Relaxed point defects in MgNaGeSe3 (C2/m)

Each is one defect in a periodic cell, named by the atoms that it adds and removes. Nearby atoms may have rearranged, and its site needn't be the most stable one. Unless it was free, the lattice is the bulk crystal's, which may come from another functional.

Se in place of one Ge atom (Ge7Mg8Na8Se25, charge -2, atomic moments summing to 1.3 μB), relaxed in r2SCAN+rVV10:
48
Lattice="-5.5403 5.7911 7.5003 -5.5403 -5.7911 7.5003 7.7187 5.7911 7.4828" pbc="T T T"
Se -0.72 -0.041 1.845
Na -0.925 2.1 3.71
Se -3.289 -2.017 5.697
Se 0.086 -0.001 5.723
Se -3.287 2.019 5.693
Se 0.001 3.783 5.793
Ge -2.227 0.001 6.265
Mg 4.398 3.828 7.434
Mg -5.453 -2.028 7.538
Mg 1.073 1.906 7.458
Mg -5.452 2.034 7.535
Mg -2.203 3.875 7.479
Ge -2.228 0.001 8.631
Ge 1.105 5.789 8.719
Se -4.219 -3.714 9.098
Se -4.208 3.709 9.105
Se -1.029 -1.969 9.17
Se -4.523 0 9.213
Se -1.028 1.968 9.169
Se 2.095 3.675 9.227
Se 4.642 5.812 9.196
Se -1.163 5.789 9.303
Na -3.339 -2.013 11.146
Na -3.337 2.009 11.154
Na -6.472 3.663 11.239
Na 3.23 1.922 11.337
Na -0.007 3.696 11.327
Na -0.003 7.893 11.329
Se -2.194 0.002 13.078
Se -8.698 0.002 13.234
Se 1.174 5.795 13.186
Se -5.535 2.004 13.305
Se -2.276 3.811 13.273
Se -2.275 7.785 13.274
Se 1.078 1.95 13.446
Se 1.079 9.639 13.446
Ge -4.41 -0.004 13.841
Ge -1.088 5.798 13.818
Mg -1.143 1.984 14.927
Mg -7.745 1.917 14.985
Mg -4.467 3.886 14.96
Ge -1.072 5.795 16.183
Se -3.445 2.116 16.728
Se 0.001 3.765 16.713
Se -0.001 7.829 16.71
Se -3.367 5.79 16.757
Na -2.308 3.869 18.84
Ge -3.21 5.797 21.892

Se in place of one Ge atom (Ge7Mg8Na8Se25, charge -4), loosely relaxed in r2SCAN+rVV10:
48
Lattice="-5.5403 5.7911 7.5003 -5.5403 -5.7911 7.5003 7.7187 5.7911 7.4828" pbc="T T T"
Se -1.663 0.007 2.614
Na -0.878 2.342 3.724
Se -3.229 -2.051 5.714
Se -3.225 2.05 5.714
Se 0.16 0.002 5.762
Se 0.057 3.811 5.896
Ge -2.169 -0.002 6.167
Mg 4.686 3.662 7.055
Mg -5.432 -2.094 7.397
Mg -5.427 2.101 7.397
Mg 1.08 1.94 7.552
Mg -2.219 3.906 7.576
Ge -5.37 5.795 7.769
Se 4.457 5.79 8.383
Ge -2.269 0.003 8.535
Ge 1.234 5.794 8.829
Se -4.31 -3.762 9.126
Se -4.562 0.005 9.107
Se -4.305 3.765 9.123
Se -1.056 -1.92 9.186
Se -1.057 1.924 9.189
Se -1.104 5.795 9.331
Se 2.03 3.627 9.402
Na -3.335 -2.009 11.077
Na -3.345 2.002 11.079
Na -6.431 3.453 11.209
Na 3.316 1.832 11.415
Na -0.02 3.67 11.35
Na -0.012 7.913 11.35
Se -2.208 0 12.861
Se 1.186 5.791 13.144
Se 1.211 2.004 13.243
Se -2.346 3.845 13.212
Se -2.342 7.734 13.216
Se 1.221 9.58 13.239
Se -5.484 1.983 13.396
Se -8.769 0.003 13.514
Ge -1.076 5.787 13.744
Ge -4.298 0.001 13.922
Mg -0.864 2.125 14.56
Mg -4.461 3.852 15.05
Mg -7.761 1.892 15.077
Ge -1.087 5.786 16.105
Se -0.006 3.77 16.632
Se -0.008 7.805 16.63
Se -3.362 5.79 16.761
Se -3.507 2.169 16.902
Na -2.21 3.955 18.907

Se in place of one Ge atom (Ge7Mg8Na8Se25, charge +1, atomic moments summing to 0.7 μB), relaxed in r2SCAN+rVV10:
48
Lattice="-5.5403 5.7911 7.5003 -5.5403 -5.7911 7.5003 7.7187 5.7911 7.4828" pbc="T T T"
Se 0.022 0.004 1.412
Na -1.132 2.043 3.74
Se 0.045 0.003 5.68
Se -3.37 -1.998 5.766
Se -3.37 2.004 5.768
Se -0.041 3.786 5.769
Ge -2.238 0.002 6.291
Mg 1.09 1.938 7.478
Mg -2.161 3.824 7.453
Mg 4.343 3.82 7.47
Ge -2.206 0.001 8.651
Ge 1.09 5.794 8.673
Se -4.3 -3.634 9.125
Se -4.305 3.642 9.127
Se -1.086 -2.006 9.201
Se -1.085 2.009 9.199
Se 2.216 3.783 9.209
Se 5.238 5.792 9.226
Se -4.498 0.003 9.279
Se -1.193 5.792 9.266
Na 3.296 2.011 11.231
Na -6.671 3.751 11.239
Na -0.041 3.763 11.245
Na -0.041 7.823 11.245
Na -3.318 -1.979 11.277
Na -3.313 1.979 11.274
Se -2.178 0.003 13.196
Se 1.118 5.794 13.158
Se -8.845 0.003 13.318
Se -5.58 2.01 13.27
Se -2.288 3.791 13.262
Se -2.288 7.797 13.262
Se 1.042 1.984 13.386
Se 1.043 9.603 13.383
Ge -4.457 0.002 13.816
Ge -1.163 5.794 13.801
Mg 2.165 3.922 14.936
Mg 2.164 7.667 14.936
Mg -7.701 1.973 14.952
Mg -1.2 1.976 14.972
Mg -4.45 3.858 14.98
Ge -1.128 5.792 16.157
Se -3.325 2.015 16.712
Se 0.008 3.786 16.672
Se 0.004 7.799 16.671
Se -3.413 5.792 16.772
Na -2.234 3.784 18.735
Ge -3.383 5.793 21.391

Se in place of one Ge atom (Ge7Mg8Na8Se25, charge -1, atomic moments summing to 0.7 μB), relaxed in r2SCAN+rVV10:
48
Lattice="-5.5403 5.7911 7.5003 -5.5403 -5.7911 7.5003 7.7187 5.7911 7.4828" pbc="T T T"
Se 0.004 0.002 1.798
Na -1.139 2.01 3.749
Se -3.361 -2.004 5.745
Se 0.041 0 5.743
Se -3.36 2.007 5.744
Se -0.019 3.77 5.777
Ge -2.26 0.001 6.305
Mg -2.202 3.869 7.431
Mg 1.084 1.928 7.489
Mg 4.41 3.866 7.493
Ge -2.236 0 8.665
Ge 1.123 5.79 8.687
Se -4.227 -3.627 9.148
Se -4.237 3.629 9.148
Se -1.074 -2.004 9.178
Se -1.077 2.004 9.179
Se 2.187 3.734 9.204
Se -4.53 0.003 9.263
Se -1.157 5.79 9.281
Se 5.104 5.792 9.256
Na -6.682 3.78 11.249
Na -3.317 -1.993 11.257
Na -3.32 1.992 11.254
Na 3.23 1.962 11.293
Na -0.028 3.748 11.274
Na -0.025 7.837 11.272
Se -8.735 0 13.232
Se -2.184 0.002 13.161
Se 1.142 5.793 13.2
Se -5.558 2.022 13.278
Se -2.283 3.795 13.3
Se -2.282 7.791 13.301
Se 1.03 2.01 13.36
Se 1.028 9.578 13.354
Ge -4.448 0 13.82
Ge -1.134 5.792 13.833
Mg -7.74 1.924 14.929
Mg -1.131 1.928 14.995
Mg 2.177 3.839 14.973
Mg -4.454 3.863 14.99
Mg 2.173 7.748 14.967
Ge -1.102 5.789 16.193
Se -3.352 2.056 16.704
Se 0 3.771 16.72
Se -0.004 7.81 16.718
Se -3.399 5.789 16.78
Na -2.306 3.828 18.793
Ge -3.324 5.793 21.611

Se in place of one Ge atom (Ge7Mg8Na8Se25, charge -3, atomic moments summing to 0.7 μB), relaxed in r2SCAN+rVV10:
48
Lattice="-5.5403 5.7911 7.5003 -5.5403 -5.7911 7.5003 7.7187 5.7911 7.4828" pbc="T T T"
Se -1.168 -0.576 1.822
Na -0.94 1.793 3.49
Se -3.262 -2.01 5.68
Se 0.11 -0.012 5.726
Se -3.251 2.03 5.651
Se 0.017 3.758 5.74
Ge -2.213 0.017 6.247
Mg 1.092 1.922 7.449
Mg -2.157 3.873 7.449
Mg -5.44 -2.012 7.474
Mg -5.475 2.084 7.49
Mg 4.54 4.012 7.5
Ge -2.237 0.019 8.614
Ge 1.109 5.77 8.742
Se -4.301 -3.824 8.975
Se -4.185 3.746 9.026
Se -1.049 -1.949 9.167
Se -4.532 -0.001 9.178
Se -0.997 1.951 9.17
Se 4.385 6.189 9.174
Se 2.057 3.646 9.282
Se -1.174 5.775 9.277
Na -3.389 -2.092 11.062
Na -3.31 2.014 11.112
Na 3.214 1.872 11.382
Na -6.445 3.52 11.377
Na 0.021 3.668 11.375
Na -0.016 7.984 11.411
Se -2.18 -0.029 13.001
Se 1.18 5.818 13.173
Se -8.687 0.019 13.293
Se -2.276 3.856 13.265
Se -2.247 7.856 13.314
Se -5.475 1.969 13.352
Se 1.137 9.689 13.43
Se 1.153 1.919 13.453
Ge -1.08 5.853 13.83
Ge -4.355 -0.059 13.85
Ge -10.787 0.025 14.782
Mg -0.992 2.145 14.838
Mg -7.724 1.919 14.999
Mg -4.467 3.891 14.972
Ge -1.068 5.834 16.196
Se 0.071 3.843 16.714
Se -3.376 5.781 16.749
Se -0.04 7.876 16.73
Se -3.602 2.154 16.804
Na -2.297 3.908 18.86

One interstitial Na atom (Ge18Mg18Na19Se54, charge +1), relaxed in r2SCAN+rVV10:
109
Lattice="-2.2256 -11.5823 7.4959 -4.4039 -11.5823 -7.4872 12.1698 -5.7911 -7.5091" pbc="T T T"
Ge 7.76 -17.366 -13.823
Na 6.644 -19.377 -11.258
Na 6.654 -15.348 -11.238
Se 4.503 -23.148 -9.294
Se 1.184 -17.371 -9.278
Se 7.815 -17.377 -9.302
Se 4.504 -11.595 -9.29
Se 4.39 -19.367 -9.194
Se 4.395 -15.377 -9.189
Se 1.06 -13.579 -9.19
Se 7.706 -13.579 -9.197
Ge 5.537 -17.375 -8.673
Ge 2.222 -11.589 -8.669
Ge 8.856 -11.587 -8.676
Mg 5.524 -25.107 -7.49
Mg 5.525 -21.219 -7.488
Mg 2.227 -19.327 -7.514
Mg 2.225 -15.413 -7.514
Mg 8.869 -15.428 -7.511
Mg -1.1 -13.489 -7.492
Mg 5.547 -13.53 -7.489
Mg 5.547 -9.673 -7.5
Mg 8.87 -7.739 -7.5
Ge 2.229 -23.162 -6.312
Ge -1.148 -17.369 -6.324
Ge 5.593 -17.373 -6.317
Ge 2.224 -11.576 -6.317
Ge 8.858 -11.582 -6.322
Se 3.369 -25.154 -5.78
Se 3.352 -21.151 -5.788
Se 6.708 -19.377 -5.796
Se 6.712 -15.374 -5.786
Se -3.258 -13.572 -5.8
Se 3.354 -13.584 -5.796
Se 10.004 -13.579 -5.802
Se -3.26 -9.583 -5.789
Se 3.388 -9.586 -5.799
Se 10 -9.585 -5.799
Se 0.052 -7.785 -5.8
Se 6.679 -7.789 -5.815
Se 6.579 -23.158 -5.697
Se 0.05 -19.334 -5.739
Se 3.288 -17.368 -5.737
Se 0.047 -15.403 -5.742
Se -0.057 -11.566 -5.696
Se 6.577 -11.584 -5.696
Se 9.885 -5.787 -5.705
Na 4.512 -19.431 -3.763
Na 4.504 -15.31 -3.756
Na 1.11 -13.514 -3.751
Na 7.742 -9.551 -3.765
Na 1.115 -9.543 -3.751
Na 4.425 -3.774 -3.755
Na 1.111 -25.193 -3.746
Na 1.108 -21.235 -3.743
Na 7.757 -21.147 -3.748
Na -2.275 -19.435 -3.733
Na 1.099 -17.365 -3.748
Na -2.29 -15.32 -3.728
Na 7.757 -13.581 -3.74
Na -2.205 -7.82 -3.742
Na 4.427 -7.811 -3.749
Se -4.35 -23.161 -1.8
Se 2.17 -19.342 -1.757
Se -1.067 -17.378 -1.753
Se 5.626 -17.372 -1.826
Se 2.173 -15.412 -1.754
Se 2.278 -11.576 -1.804
Se -1.035 -5.793 -1.796
Se -1.132 -21.163 -1.694
Se 5.48 -21.172 -1.693
Se -4.49 -19.372 -1.706
Se 8.799 -19.367 -1.717
Se -4.486 -15.37 -1.698
Se 8.796 -15.375 -1.711
Se -1.13 -13.594 -1.705
Se 5.483 -13.564 -1.691
Se -1.146 -9.591 -1.712
Se 5.469 -9.578 -1.696
Se 2.169 -7.791 -1.69
Se 2.17 -3.789 -1.692
Ge -3.372 -17.374 -1.175
Ge 3.369 -17.379 -1.173
Ge -0.004 -11.584 -1.184
Ge 6.632 -11.567 -1.178
Ge 3.306 -5.789 -1.192
Mg -3.325 -21.215 -0.002
Mg -0.002 -19.334 0.021
Mg -0.004 -15.419 0.02
Mg 6.645 -15.423 -0.002
Mg -3.304 -13.526 -0.006
Mg 3.316 -13.5 -0.01
Mg 3.31 -9.663 0.002
Mg -0.018 -7.739 -0.004
Mg -0.017 -3.842 -0.003
Ge -3.314 -17.371 1.182
Ge 3.315 -17.372 1.183
Ge -0.001 -11.592 1.169
Se -2.167 -15.378 1.698
Se 4.456 -15.373 1.684
Se 1.158 -13.584 1.687
Se 1.146 -9.595 1.685
Se 1.036 -17.376 1.786
Se -2.278 -11.596 1.798
Se 4.349 -11.586 1.793
Se 1.001 -5.791 1.819
Na -1.111 -13.608 3.742
Na -1.129 -9.588 3.741
Ge -2.226 -11.58 6.315

One Na vacancy (Ge18Mg18Na17Se54, charge -1), relaxed in r2SCAN+rVV10:
107
Lattice="-2.2256 -11.5823 7.4959 -4.4039 -11.5823 -7.4872 12.1698 -5.7911 -7.5091" pbc="T T T"
Ge 7.738 -17.344 -13.811
Na 6.659 -19.311 -11.246
Se 4.514 -23.167 -9.307
Se 1.185 -17.382 -9.296
Se 7.851 -17.376 -9.266
Se 7.653 -13.58 -9.266
Se 4.508 -11.566 -9.296
Se 4.41 -19.345 -9.193
Se 1.089 -13.584 -9.194
Se 4.361 -15.375 -9.137
Ge 5.568 -17.336 -8.685
Ge 2.229 -11.587 -8.672
Ge 8.82 -11.624 -8.678
Mg 8.817 -15.411 -7.551
Mg 5.534 -25.126 -7.489
Mg 5.544 -21.209 -7.504
Mg 2.244 -19.321 -7.492
Mg 2.245 -15.441 -7.477
Mg -1.094 -13.523 -7.499
Mg 5.55 -13.541 -7.511
Mg 5.541 -9.638 -7.498
Mg 8.881 -7.726 -7.493
Ge 2.265 -23.21 -6.312
Ge -1.098 -17.376 -6.315
Ge 5.538 -17.377 -6.326
Ge 2.223 -11.582 -6.313
Ge 8.858 -11.581 -6.323
Se -3.227 -9.59 -5.852
Se 3.376 -21.181 -5.802
Se 0.059 -19.366 -5.791
Se 6.686 -19.371 -5.788
Se 0.053 -15.381 -5.794
Se 6.688 -15.382 -5.786
Se -3.274 -13.565 -5.809
Se 3.376 -13.566 -5.778
Se 9.993 -13.591 -5.814
Se 3.365 -9.581 -5.794
Se 10.016 -9.595 -5.787
Se 0.045 -7.786 -5.797
Se 6.68 -7.788 -5.793
Se 3.429 -25.17 -5.733
Se 6.573 -23.154 -5.71
Se 3.26 -17.388 -5.676
Se -0.056 -11.583 -5.689
Se 6.578 -11.58 -5.69
Se 9.858 -5.804 -5.748
Na 1.121 -21.155 -3.758
Na 7.733 -21.159 -3.753
Na -2.212 -15.333 -3.752
Na 1.114 -13.603 -3.752
Na 7.744 -13.599 -3.751
Na 1.094 -9.553 -3.751
Na -2.357 -7.886 -3.753
Na 4.436 -3.764 -3.751
Na 1.267 -25.251 -3.742
Na -2.202 -19.4 -3.735
Na 4.432 -19.418 -3.743
Na 4.43 -15.352 -3.748
Na 7.761 -9.553 -3.747
Na 4.425 -7.824 -3.742
Se -4.349 -23.184 -1.815
Se -1.038 -17.369 -1.804
Se 5.589 -17.372 -1.816
Se 2.283 -11.583 -1.804
Se -1.062 -5.817 -1.796
Se -1.151 -21.175 -1.697
Se 5.488 -21.173 -1.683
Se -4.468 -19.358 -1.719
Se 2.156 -19.365 -1.701
Se 8.799 -19.376 -1.731
Se -4.466 -15.373 -1.716
Se 2.167 -15.376 -1.701
Se 8.796 -15.388 -1.724
Se -1.141 -13.576 -1.705
Se 5.497 -13.585 -1.697
Se -1.139 -9.582 -1.707
Se 5.487 -9.59 -1.699
Se 2.166 -7.798 -1.698
Se 2.163 -3.807 -1.708
Ge -3.322 -17.368 -1.185
Ge 3.316 -17.374 -1.184
Ge 0.001 -11.579 -1.179
Ge 6.642 -11.584 -1.179
Ge 3.311 -5.8 -1.185
Mg -3.337 -21.231 -0.017
Mg -0.014 -19.318 0.003
Mg -0.002 -15.426 -0.001
Mg 6.666 -15.417 0.038
Mg -3.342 -13.502 -0.008
Mg 3.328 -13.527 0.001
Mg 3.327 -9.652 0.007
Mg -0.009 -7.737 -0.001
Mg -0.019 -3.848 -0.011
Ge -3.32 -17.374 1.173
Ge 3.317 -17.373 1.173
Ge -0.003 -11.579 1.179
Se -2.172 -15.375 1.685
Se 4.454 -15.374 1.704
Se 1.149 -13.573 1.696
Se 1.155 -9.589 1.701
Se 1.035 -17.374 1.799
Se -2.277 -11.576 1.81
Se 4.378 -11.603 1.794
Se 1.029 -5.791 1.805
Na -1.117 -13.612 3.736
Na -1.122 -9.575 3.75
Ge -2.222 -11.593 6.323
